Relaxed point defects in MgZn2Te3 (Cc)

Each is one defect in a periodic cell, named by the atoms that it adds and removes. Nearby atoms may have rearranged, and its site needn't be the most stable one. Unless it was free, the lattice is the bulk crystal's, which may come from another functional.

V in place of one Zn atom (Mg8Te24VZn15, charge +1, atomic moments summing to 1.8 μB), relaxed in r2SCAN+rVV10:
48
Lattice="-6.297 6.5934 7.1425 -6.297 -6.5934 7.1425 8.8901 6.5934 7.1543" pbc="T T T"
Mg -1.251 -1.146 3.579
Te -2.557 1.222 4.378
Te 1.274 3.18 4.501
Mg -6.293 -5.501 7.143
Zn -6.256 -1.029 7.125
Mg -2.484 1.148 7.177
Zn -6.3 3.265 7.154
Zn 1.295 3.251 7.215
Zn -2.491 5.488 7.205
Zn 5.097 5.5 7.151
Te -3.769 -1.184 7.937
Te 0.014 5.413 7.97
Te 7.589 5.405 7.985
Te 0.122 1.073 8.083
Te -3.816 3.392 8.073
Te 3.784 3.399 8.07
V -7.503 -3.242 10.673
Mg -3.737 -1.097 10.691
Zn -7.522 1.129 10.696
Zn 0.046 1.08 10.734
Zn -3.752 3.337 10.726
Zn 3.839 3.334 10.726
Mg 0.044 5.479 10.73
Zn -3.721 7.62 10.695
Zn 3.779 7.709 10.707
Te -5.036 1.187 11.538
Te 2.554 1.189 11.549
Te -1.245 7.79 11.54
Te -8.865 3.189 11.633
Te -1.255 3.2 11.627
Te 2.668 5.511 11.646
Te -8.722 -1.083 11.652
Te -1.144 -1.089 11.653
Te -4.943 5.499 11.652
Te 2.516 9.804 11.659
Mg -5.002 1.136 14.293
Zn -8.779 3.247 14.278
Zn -1.271 3.25 14.268
Zn -4.993 5.495 14.297
Mg -1.213 7.727 14.292
Te -2.49 5.414 15.113
Te -9.977 1.086 15.198
Te -2.388 1.078 15.22
Te -6.305 3.396 15.212
Te 1.279 3.418 15.164
Te 1.402 7.688 15.215
Zn -6.263 3.344 17.862
Mg -2.483 5.46 17.863

V in place of one Zn atom (Mg8Te24VZn15, charge -1, atomic moments summing to 3 μB), relaxed in r2SCAN+rVV10:
48
Lattice="-6.297 6.5934 7.1425 -6.297 -6.5934 7.1425 8.8901 6.5934 7.1543" pbc="T T T"
Mg -1.242 -1.158 3.563
V -1.243 3.302 3.586
Te -2.575 1.065 4.392
Te 1.295 3.196 4.595
Mg -2.503 1.102 7.123
Zn 5.101 5.505 7.149
Zn -2.495 5.573 7.132
Zn -2.529 -3.314 7.182
Zn 1.358 3.248 7.203
Te -3.832 -1.175 8.001
Te -3.79 3.407 8.007
Te 0.015 5.409 7.966
Te 7.613 5.413 7.952
Te 0.109 1.08 8.078
Te 3.835 3.391 8.118
Zn -7.559 1.143 10.734
Zn 0.052 1.073 10.72
Zn -3.765 3.34 10.654
Mg 0.03 5.464 10.71
Zn 3.851 7.639 10.706
Mg -3.785 -1.147 10.758
Zn 3.839 3.338 10.762
Zn -3.729 7.717 10.789
Te -5.037 1.209 11.528
Te 2.554 1.169 11.542
Te -1.204 7.784 11.55
Te -1.141 -1.093 11.643
Te -1.287 3.191 11.569
Te -4.924 5.5 11.637
Te 2.622 5.501 11.641
Te 2.563 9.791 11.613
Te -8.72 -1.004 11.65
Te -8.868 3.227 11.674
Zn -1.215 3.251 14.212
Mg -5.008 1.127 14.283
Mg 2.57 1.175 14.31
Zn -4.998 5.508 14.286
Zn 2.555 5.487 14.289
Mg -1.185 7.717 14.306
Zn 2.606 9.852 14.265
Te -2.495 5.404 15.089
Te -2.394 1.088 15.192
Te -6.315 3.397 15.206
Te 1.219 3.416 15.153
Te 1.423 7.698 15.229
Te -10.006 1.115 15.268
Zn -6.224 3.347 17.86
Mg -2.403 5.469 17.855

V in place of one Zn atom (Mg8Te24VZn15, charge -3, atomic moments summing to 2.9 μB), relaxed in r2SCAN+rVV10:
48
Lattice="-6.297 6.5934 7.1425 -6.297 -6.5934 7.1425 8.8901 6.5934 7.1543" pbc="T T T"
Mg -1.282 -1.126 3.613
Te -2.561 1.166 4.489
Te 1.198 3.217 4.484
Zn 1.288 3.25 7.118
Zn -2.51 5.5 7.141
Zn -2.474 -3.241 7.212
Zn -6.284 3.314 7.21
Zn 5.087 5.481 7.153
Mg -2.575 1.024 7.251
Te 3.794 3.299 7.907
Te -3.947 -1.223 7.974
Te -0.017 5.384 8.019
Te 7.586 5.475 8.009
Te 0.098 1.075 8.072
Te -3.782 3.385 8.095
Zn 3.936 3.358 10.546
Zn -7.601 -3.3 10.705
Mg -3.724 -1.135 10.687
Zn 0.093 1.109 10.728
Zn -3.721 3.315 10.729
Zn -3.784 7.71 10.693
Zn 3.858 7.65 10.684
Zn -7.551 1.164 10.754
Mg 0.11 5.48 10.833
Te 2.601 1.226 11.532
Te 2.731 5.462 11.494
Te -1.261 7.793 11.489
Te -8.735 -1.073 11.645
Te -1.098 -1.087 11.635
Te -5.021 1.166 11.578
Te -4.936 5.507 11.646
Te -8.874 3.222 11.71
Te -1.245 3.205 11.65
Te 2.578 9.771 11.696
V 2.342 5.538 14.145
Mg -1.056 7.623 14.233
Mg -5.038 1.098 14.33
Mg 2.579 1.188 14.302
Zn -1.165 3.213 14.299
Zn -4.944 5.514 14.308
Te -2.453 5.396 15.122
Te -9.984 1.1 15.192
Te -2.421 1.066 15.176
Te -6.254 3.407 15.234
Te 1.229 3.345 15.264
Te 1.427 7.788 15.311
Zn -6.162 3.33 17.866
Mg -2.468 5.462 17.893

V in place of one Zn atom (Mg8Te24VZn15, charge -2, atomic moments summing to 3.3 μB), relaxed in r2SCAN+rVV10:
48
Lattice="-6.297 6.5934 7.1425 -6.297 -6.5934 7.1425 8.8901 6.5934 7.1543" pbc="T T T"
Mg -1.275 -1.081 3.581
Te -2.589 1.142 4.4
Te 1.288 3.183 4.559
Mg -2.528 1.119 7.11
Zn -2.528 5.579 7.109
Mg -6.307 -5.417 7.156
Zn -2.529 -3.31 7.184
Zn 1.38 3.245 7.157
Zn 5.108 5.517 7.162
Te 0.002 5.394 7.933
Te -3.828 -1.168 8.007
Te -3.808 3.414 8.03
Te 7.618 5.421 7.962
Te 0.094 1.091 8.058
Te 3.855 3.387 8.122
V -7.499 -3.283 10.685
Zn 0.042 1.081 10.701
Zn -3.792 3.344 10.672
Mg 0.031 5.446 10.675
Zn 3.857 7.632 10.719
Mg -3.803 -1.158 10.764
Zn -7.592 1.096 10.769
Zn 3.853 3.321 10.771
Zn -3.71 7.73 10.794
Te -5.053 1.2 11.541
Te 2.543 1.155 11.527
Te -8.732 -1.069 11.65
Te -1.146 -1.085 11.649
Te -1.304 3.194 11.565
Te -4.945 5.517 11.637
Te 2.614 5.486 11.613
Te -1.173 7.767 11.556
Te 2.557 9.788 11.629
Te -8.855 3.242 11.678
Zn -1.168 3.273 14.217
Mg -4.999 1.118 14.296
Zn -5.001 5.511 14.287
Zn 2.559 5.463 14.268
Mg -1.161 7.713 14.315
Zn 2.591 9.841 14.288
Te -2.492 5.408 15.092
Te -2.383 1.11 15.194
Te -6.31 3.395 15.218
Te 1.255 3.4 15.151
Te -10.006 1.122 15.277
Te 1.436 7.674 15.25
Zn -6.217 3.352 17.876
Mg -2.398 5.456 17.86

V in place of one Zn atom (Mg8Te24VZn15, atomic moments summing to 2.5 μB), relaxed in r2SCAN+rVV10:
48
Lattice="-6.297 6.5934 7.1425 -6.297 -6.5934 7.1425 8.8901 6.5934 7.1543" pbc="T T T"
Mg -1.205 -1.2 3.546
V -1.363 3.329 3.646
Te -2.574 1.02 4.399
Te 1.249 3.193 4.496
Zn -6.29 -1.079 7.133
Zn -6.284 3.252 7.126
Zn 5.099 5.501 7.148
Mg -6.303 -5.457 7.152
Mg -2.496 1.11 7.159
Zn 1.305 3.249 7.151
Zn -2.5 5.53 7.167
Te -3.795 -1.186 7.972
Te -3.794 3.395 8.047
Te 0.01 5.407 7.963
Te 7.608 5.4 7.951
Te 0.12 1.079 8.075
Te 3.786 3.399 8.073
Mg -3.761 -1.128 10.725
Zn 0.052 1.08 10.722
Zn -7.521 1.197 10.692
Zn -3.731 3.336 10.708
Zn 3.831 3.339 10.73
Mg 0.038 5.466 10.717
Zn -3.728 7.689 10.742
Zn 3.814 7.668 10.705
Te -5.03 1.201 11.532
Te 2.549 1.189 11.549
Te -1.224 7.785 11.545
Te -1.14 -1.089 11.645
Te -1.25 3.193 11.63
Te -4.911 5.501 11.644
Te 2.642 5.505 11.645
Te 2.55 9.8 11.627
Te -8.74 -0.927 11.656
Te -8.876 3.222 11.65
Mg -5.007 1.131 14.29
Zn -1.199 3.248 14.28
Zn -8.797 3.261 14.301
Zn -4.992 5.5 14.291
Mg -1.205 7.726 14.3
Te -2.486 5.405 15.103
Te -9.987 1.099 15.233
Te -2.39 1.081 15.206
Te -6.307 3.397 15.208
Te 1.288 3.413 15.195
Te 1.414 7.693 15.208
Zn -6.244 3.343 17.861
Mg -2.453 5.488 17.858

V in place of one Zn atom (Mg8Te24VZn15, charge +2, atomic moments summing to 1.1 μB), relaxed in r2SCAN+rVV10:
48
Lattice="-6.297 6.5934 7.1425 -6.297 -6.5934 7.1425 8.8901 6.5934 7.1543" pbc="T T T"
Mg -1.259 -1.168 3.583
Te -2.549 1.224 4.361
Te 1.232 3.148 4.505
Zn -6.238 -1.021 7.13
Mg -6.31 -5.493 7.167
Mg -2.485 1.145 7.185
Zn -6.306 3.27 7.159
Zn 1.297 3.258 7.243
Zn -2.492 5.468 7.232
Zn 5.087 5.486 7.16
Te -3.756 -1.194 7.927
Te 0.014 5.419 7.96
Te 7.582 5.4 7.981
Te 0.125 1.075 8.085
Te -3.823 3.384 8.067
Te 3.784 3.389 8.078
V -7.517 -3.254 10.675
Mg -3.763 -1.117 10.684
Zn -7.504 1.149 10.685
Zn 0.033 1.075 10.742
Zn -3.748 3.332 10.716
Zn 3.826 3.326 10.732
Mg 0.036 5.484 10.731
Zn -3.722 7.598 10.672
Zn 3.741 7.713 10.697
Te -5.028 1.183 11.529
Te -1.259 7.797 11.529
Te -8.69 -1.1 11.633
Te 2.542 1.186 11.565
Te -8.874 3.172 11.632
Te -1.256 3.203 11.626
Te -1.164 -1.09 11.656
Te -4.94 5.493 11.651
Te 2.67 5.51 11.653
Te 2.493 9.8 11.661
Mg -4.998 1.138 14.286
Zn -8.771 3.237 14.275
Zn -1.297 3.254 14.26
Zn -4.998 5.497 14.302
Mg -1.221 7.719 14.293
Te -2.5 5.413 15.123
Te -9.974 1.073 15.175
Te -2.38 1.074 15.22
Te -6.305 3.393 15.204
Te 1.26 3.434 15.188
Te 1.406 7.683 15.205
Zn -6.282 3.353 17.856
Mg -2.488 5.455 17.884

V in place of one Zn atom (Mg8Te24VZn15, charge +3), relaxed in r2SCAN+rVV10:
48
Lattice="-6.297 6.5934 7.1425 -6.297 -6.5934 7.1425 8.8901 6.5934 7.1543" pbc="T T T"
Mg -1.191 -1.139 3.561
Zn -1.198 3.363 3.726
Te -2.512 1.178 4.331
Te 1.277 3.179 4.497
Mg -2.472 1.199 7.094
Zn -6.225 3.365 7.077
Zn 5.059 5.482 7.12
Mg -6.29 -5.527 7.155
Zn 1.27 3.226 7.167
Zn -2.46 5.493 7.196
Te -3.864 -1.242 7.872
Te 0.049 5.41 7.969
Te 7.548 5.376 7.972
Te 0.098 1.061 8.085
Te -3.797 3.393 8.073
Te 3.765 3.398 8.088
Zn 0.032 1.071 10.722
Zn 3.87 3.217 10.706
Zn -3.737 3.382 10.725
Mg -0.035 5.475 10.715
Zn -3.71 7.667 10.74
Zn 3.89 7.82 10.699
Mg -3.774 -1.122 10.774
Zn -7.513 1.055 10.867
Te -5.013 1.218 11.511
Te -1.163 -1.086 11.627
Te 2.516 1.185 11.575
Te -8.844 3.201 11.593
Te -1.252 3.185 11.63
Te -1.225 7.796 11.563
Te 2.492 9.798 11.63
Te -8.736 -1.092 11.666
Te -4.909 5.521 11.659
Te 2.693 5.519 11.71
Zn -8.727 3.094 14.222
Zn -1.362 3.276 14.238
Mg -5.023 1.154 14.285
Zn -5 5.511 14.286
V 2.61 5.498 14.265
Mg -1.268 7.706 14.3
Te -9.987 1.063 15.234
Te -2.384 1.072 15.22
Te -6.325 3.423 15.21
Te 1.3 3.553 15.199
Te -2.508 5.411 15.165
Te 1.519 7.577 15.208
Zn -6.294 3.348 17.856
Mg -2.471 5.476 17.916

V in place of one Zn atom (Mg8Te24VZn15, charge +1, atomic moments summing to 1.9 μB), relaxed in HSE06:
48
Lattice="-6.297 6.5934 7.1425 -6.297 -6.5934 7.1425 8.8901 6.5934 7.1543" pbc="T T T"
Mg -1.247 -1.137 3.578
Te -2.539 1.226 4.384
Te 1.254 3.196 4.49
Mg -6.289 -5.504 7.144
Zn -6.259 -1.038 7.133
Mg -2.482 1.147 7.172
Zn -6.303 3.268 7.152
Zn 1.289 3.259 7.207
Zn -2.493 5.482 7.196
Zn 5.089 5.495 7.151
Te -3.765 -1.177 7.944
Te 0.013 5.421 7.974
Te 7.589 5.413 7.99
Te 0.113 1.077 8.077
Te -3.812 3.383 8.068
Te 3.784 3.385 8.066
V -7.507 -3.25 10.678
Mg -3.739 -1.096 10.693
Zn -7.525 1.128 10.701
Zn 0.045 1.087 10.733
Zn -3.75 3.332 10.726
Zn 3.84 3.329 10.722
Mg 0.047 5.477 10.729
Zn -3.728 7.631 10.696
Zn 3.791 7.716 10.71
Te -5.037 1.176 11.543
Te -1.245 7.777 11.545
Te -8.72 -1.104 11.638
Te -1.151 -1.085 11.647
Te 2.557 1.177 11.556
Te -8.858 3.207 11.63
Te -1.253 3.212 11.632
Te -4.946 5.501 11.647
Te 2.667 5.513 11.646
Te 2.523 9.816 11.651
Mg -5.001 1.131 14.291
Zn -8.775 3.251 14.281
Zn -1.267 3.257 14.275
Zn -4.995 5.492 14.297
Mg -1.211 7.723 14.29
Te -2.489 5.422 15.117
Te -9.984 1.085 15.196
Te -2.396 1.081 15.218
Te -6.297 3.385 15.21
Te 1.285 3.401 15.188
Te 1.394 7.686 15.219
Zn -6.265 3.341 17.861
Mg -2.476 5.462 17.859

V in place of one Zn atom (Mg8Te24VZn15, atomic moments summing to 2.5 μB), relaxed in HSE06:
48
Lattice="-6.297 6.5934 7.1425 -6.297 -6.5934 7.1425 8.8901 6.5934 7.1543" pbc="T T T"
Mg -1.2 -1.191 3.544
V -1.36 3.319 3.652
Te -2.565 1.013 4.406
Te 1.244 3.203 4.5
Zn 1.305 3.256 7.149
Mg -6.299 -5.456 7.151
Mg -2.495 1.104 7.155
Zn -2.502 5.532 7.16
Zn 5.096 5.496 7.15
Te -3.799 -1.182 7.985
Te -3.786 3.388 8.037
Te 0.01 5.414 7.965
Te 7.612 5.412 7.957
Te 0.112 1.082 8.07
Te 3.792 3.384 8.071
Mg -3.763 -1.13 10.732
Zn 0.049 1.089 10.722
Zn -7.524 1.19 10.696
Zn -3.734 3.334 10.701
Zn 3.831 3.339 10.726
Mg 0.035 5.466 10.715
Zn -3.736 7.698 10.743
Zn 3.822 7.664 10.709
Te -5.029 1.191 11.536
Te -1.225 7.774 11.548
Te -1.146 -1.087 11.64
Te -8.749 -0.939 11.649
Te 2.551 1.183 11.553
Te -8.868 3.236 11.646
Te -1.257 3.205 11.625
Te -4.914 5.503 11.639
Te 2.631 5.504 11.646
Te 2.565 9.808 11.617
Mg -5.003 1.126 14.286
Zn -8.798 3.263 14.303
Zn -1.192 3.258 14.278
Zn -4.992 5.496 14.291
Zn 2.59 5.505 14.295
Mg -1.201 7.721 14.296
Zn 2.608 9.856 14.273
Te -2.482 5.412 15.108
Te -9.997 1.1 15.236
Te -2.392 1.088 15.204
Te -6.3 3.385 15.209
Te 1.29 3.396 15.21
Te 1.41 7.697 15.209
Zn -6.239 3.339 17.865
Mg -2.451 5.494 17.857

V in place of one Zn atom (Mg8Te24VZn15, charge -1, atomic moments summing to 3 μB), relaxed in HSE06:
48
Lattice="-6.297 6.5934 7.1425 -6.297 -6.5934 7.1425 8.8901 6.5934 7.1543" pbc="T T T"
Mg -1.245 -1.141 3.564
V -1.238 3.3 3.583
Te -2.569 1.069 4.393
Te 1.299 3.204 4.596
Mg -2.507 1.103 7.112
Zn -2.504 5.563 7.121
Zn -2.53 -3.314 7.183
Zn 1.351 3.255 7.2
Zn 5.106 5.504 7.155
Te -3.827 -1.167 8.006
Te -3.79 3.399 8.014
Te 0.009 5.418 7.966
Te 7.623 5.42 7.963
Te 0.098 1.081 8.07
Te 3.837 3.383 8.119
Zn -7.572 1.134 10.738
Zn 0.056 1.079 10.718
Zn -3.77 3.334 10.662
Mg 0.037 5.462 10.708
Zn 3.859 7.647 10.708
Mg -3.786 -1.148 10.759
Zn 3.845 3.331 10.768
Zn -3.734 7.725 10.784
Te -5.047 1.194 11.532
Te 2.56 1.155 11.546
Te -1.145 -1.09 11.641
Te -8.727 -1.013 11.646
Te -1.286 3.2 11.568
Te -4.932 5.507 11.627
Te 2.627 5.503 11.64
Te -1.204 7.768 11.557
Te 2.571 9.805 11.603
Te -8.855 3.241 11.67
Zn -1.213 3.261 14.215
Mg -5.006 1.125 14.28
Mg 2.572 1.171 14.308
Zn -5.001 5.503 14.282
Zn 2.552 5.481 14.294
Mg -1.183 7.714 14.307
Zn 2.605 9.857 14.261
Te 1.22 3.4 15.147
Te -2.494 5.412 15.098
Te -2.399 1.094 15.19
Te -6.31 3.387 15.208
Te 1.417 7.7 15.229
Te -10.013 1.107 15.263
Zn -6.225 3.34 17.865
Mg -2.394 5.473 17.856

V in place of one Zn atom (Mg8Te24VZn15, charge +3), relaxed in HSE06:
48
Lattice="-6.297 6.5934 7.1425 -6.297 -6.5934 7.1425 8.8901 6.5934 7.1543" pbc="T T T"
Mg -1.221 -1.205 3.57
Te -2.515 1.368 4.324
Te 1.131 3.162 4.426
Zn -6.206 -0.947 7.12
Zn 5.082 5.468 7.134
Mg -6.299 -5.539 7.169
Mg -2.456 1.149 7.231
Zn -6.309 3.282 7.179
Zn 1.271 3.259 7.306
Zn -2.479 5.459 7.324
Te -3.739 -1.193 7.908
Te 7.562 5.408 8.003
Te 0.035 5.451 7.955
Te 0.133 1.054 8.075
Te -3.816 3.364 8.071
Te 3.772 3.381 8.052
Mg -3.738 -1.067 10.647
Zn -7.451 1.223 10.65
Zn -3.695 7.53 10.63
V -7.506 -3.254 10.672
Zn 0.039 1.067 10.74
Zn -3.719 3.33 10.74
Zn 3.817 3.307 10.705
Mg 0.032 5.513 10.727
Zn 3.646 7.722 10.673
Te -5.012 1.176 11.547
Te -1.268 7.814 11.534
Te -8.614 -1.223 11.614
Te -1.177 -1.094 11.644
Te 2.545 1.181 11.587
Te -8.888 3.178 11.632
Te -1.213 3.219 11.628
Te -4.945 5.49 11.659
Te 2.66 5.491 11.651
Te 2.512 9.826 11.687
Zn -1.365 3.256 14.245
Mg -4.974 1.163 14.291
Zn -8.728 3.243 14.269
Zn -4.968 5.478 14.305
Mg -1.231 7.728 14.271
Te -2.466 5.433 15.138
Te -9.98 1.095 15.151
Te -2.365 1.061 15.224
Te -6.279 3.391 15.211
Te 1.372 7.692 15.203
Te 1.28 3.445 15.314
Zn -6.273 3.362 17.848
Mg -2.519 5.46 17.865

V in place of one Zn atom (Mg8Te24VZn15, charge -3, atomic moments summing to 2.8 μB), relaxed in HSE06:
48
Lattice="-6.297 6.5934 7.1425 -6.297 -6.5934 7.1425 8.8901 6.5934 7.1543" pbc="T T T"
Mg -1.256 -1.117 3.576
V -1.341 3.31 3.628
Te -2.609 1.064 4.401
Te 1.201 3.194 4.48
Mg -2.507 1.145 7.093
Zn -6.262 3.246 7.119
Zn 1.376 3.264 7.071
Zn -2.51 5.593 7.132
Zn -2.506 -3.285 7.16
Zn 5.107 5.518 7.154
Te 0.021 5.411 7.941
Te -3.8 -1.135 8.016
Te 0.102 1.11 8.046
Te -3.78 3.418 8.041
Te 7.626 5.416 7.962
Te 3.836 3.385 8.088
Zn 0.02 1.076 10.693
Zn -3.753 3.332 10.68
Zn 3.84 3.301 10.735
Mg 0 5.46 10.678
Zn 3.837 7.599 10.718
Mg -3.805 -1.169 10.767
Zn -7.587 1.112 10.765
Zn -3.731 7.749 10.782
Te 2.522 1.133 11.531
Te -1.161 -1.105 11.635
Te -5.041 1.188 11.552
Te -1.281 3.198 11.599
Te -4.932 5.511 11.63
Te 2.574 5.457 11.619
Te -1.195 7.774 11.575
Te 2.585 9.777 11.631
Te -8.764 -1.016 11.676
Te -8.875 3.245 11.657
Mg -4.987 1.128 14.301
Mg 2.581 1.17 14.305
Zn -1.094 3.29 14.256
Zn -5.007 5.511 14.284
Zn 2.578 5.457 14.286
Mg -1.159 7.712 14.332
Te -2.486 5.414 15.101
Te -2.374 1.121 15.196
Te -6.308 3.39 15.208
Te 1.315 3.388 15.234
Te 1.436 7.678 15.246
Te -10.013 1.143 15.265
Zn -6.182 3.341 17.86
Mg -2.398 5.445 17.861

V in place of one Zn atom (Mg8Te24VZn15, charge -2, atomic moments summing to 3.3 μB), relaxed in HSE06:
48
Lattice="-6.297 6.5934 7.1425 -6.297 -6.5934 7.1425 8.8901 6.5934 7.1543" pbc="T T T"
Mg -1.274 -1.053 3.581
Te -2.585 1.166 4.398
Te 1.291 3.192 4.564
Mg -2.525 1.119 7.098
Zn -2.523 5.573 7.099
Mg -6.312 -5.417 7.177
Zn -2.526 -3.31 7.181
Zn 1.374 3.248 7.156
Zn 5.107 5.513 7.161
Te 0.004 5.399 7.941
Te -3.82 -1.162 8.009
Te -3.801 3.407 8.026
Te 7.619 5.423 7.972
Te 0.083 1.094 8.06
Te 3.857 3.377 8.12
V -7.469 -3.297 10.667
Zn 0.045 1.083 10.705
Zn -3.8 3.336 10.674
Mg 0.038 5.446 10.677
Zn 3.86 7.64 10.721
Mg -3.813 -1.163 10.759
Zn -7.598 1.081 10.775
Zn 3.86 3.32 10.774
Zn -3.721 7.735 10.792
Te 2.55 1.148 11.545
Te -5.057 1.184 11.548
Te -8.728 -1.098 11.639
Te -1.159 -1.084 11.642
Te -1.306 3.203 11.557
Te -4.948 5.518 11.634
Te 2.613 5.49 11.616
Te -1.177 7.75 11.562
Te 2.562 9.8 11.618
Te -8.837 3.254 11.668
Zn -1.169 3.281 14.215
Mg -5.003 1.114 14.294
Zn -5.007 5.511 14.288
Zn 2.561 5.465 14.279
Mg -1.161 7.707 14.312
Zn 2.59 9.846 14.284
Te 1.252 3.4 15.15
Te -2.495 5.414 15.099
Te -2.392 1.113 15.191
Te -6.305 3.387 15.22
Te -10.012 1.116 15.271
Te 1.427 7.677 15.254
Zn -6.224 3.346 17.88
Mg -2.391 5.461 17.862
